Relaxed structures: Fm-3m MgS(100) on P63/mmc BN(0001)

6 cells of MgS(100) on 15 of BN(0001), with [01-1] along [11-20]; the film is strained by +2.5% and −1.4% in the plane and −0.1% along its normal. The learned potential PET-MAD placed the film on the substrate, for up to three pairs of terminations. DFT then relaxed up to 6 Å on each side of the interface, with the rest of the substrate held and the rest of the film rigid, and the same atoms of each slab alone.

The strained slab of Fm-3m MgS(100) alone (42 Mg and 42 S atoms), relaxed in r2SCAN+rVV10:
84
Lattice="-7.5069 0 0 3.7534 -10.8352 0 0 0 28.8" pbc="T T F"
S -4.113 -8.013 6.56
S -0.359 -8.013 6.56
S -4.113 -4.401 6.56
S -0.359 -4.401 6.56
S -4.113 -0.789 6.56
S -0.359 -0.789 6.56
Mg -2.236 -9.818 6.746
Mg 1.517 -9.818 6.746
Mg -2.237 -6.206 6.746
Mg 1.517 -6.206 6.746
Mg -5.99 -2.594 6.746
Mg -2.236 -2.594 6.746
S -2.235 -9.816 9.243
S 1.518 -9.816 9.243
Mg -4.112 -8.01 9.179
Mg -0.358 -8.01 9.179
S -2.235 -6.205 9.243
S 1.518 -6.205 9.243
Mg -4.112 -4.399 9.179
Mg -0.358 -4.399 9.179
S -5.988 -2.593 9.243
S -2.235 -2.593 9.243
Mg -4.112 -0.787 9.179
Mg -0.358 -0.787 9.179
Mg -2.234 -9.813 11.813
Mg 1.52 -9.813 11.813
S -4.11 -8.007 11.813
S -0.357 -8.007 11.813
Mg -2.234 -6.201 11.813
Mg 1.52 -6.201 11.813
S -4.11 -4.395 11.813
S -0.357 -4.395 11.813
Mg -5.987 -2.589 11.813
Mg -2.234 -2.589 11.813
S -4.11 -0.783 11.813
S -0.357 -0.783 11.813
S -2.234 -9.813 14.4
S 1.52 -9.813 14.4
Mg -4.11 -8.007 14.4
Mg -0.357 -8.007 14.4
S -2.234 -6.201 14.4
S 1.52 -6.201 14.4
Mg -4.11 -4.395 14.4
Mg -0.357 -4.395 14.4
S -5.987 -2.589 14.4
S -2.234 -2.589 14.4
Mg -4.11 -0.783 14.4
Mg -0.357 -0.783 14.4
Mg -2.234 -9.813 16.987
Mg 1.52 -9.813 16.987
S -4.11 -8.007 16.987
S -0.357 -8.007 16.987
Mg -2.234 -6.201 16.987
Mg 1.52 -6.201 16.987
S -4.11 -4.395 16.987
S -0.357 -4.395 16.987
Mg -5.987 -2.589 16.987
Mg -2.234 -2.589 16.987
S -4.11 -0.783 16.987
S -0.357 -0.783 16.987
S -2.234 -9.816 19.542
S 1.519 -9.816 19.542
S -2.234 -6.204 19.542
S 1.519 -6.204 19.542
S -5.988 -2.592 19.542
S -2.234 -2.592 19.542
Mg -4.11 -8.008 19.62
Mg -0.357 -8.008 19.62
Mg -4.11 -4.396 19.62
Mg -0.357 -4.396 19.62
Mg -4.11 -0.784 19.62
Mg -0.357 -0.784 19.62
Mg -2.236 -9.814 22.043
Mg 1.517 -9.814 22.043
Mg -2.236 -6.202 22.043
Mg 1.517 -6.202 22.043
Mg -5.99 -2.59 22.043
Mg -2.236 -2.59 22.043
S -4.112 -8.011 22.224
S -0.358 -8.011 22.224
S -4.112 -4.399 22.224
S -0.358 -4.399 22.224
S -4.112 -0.787 22.224
S -0.358 -0.787 22.224
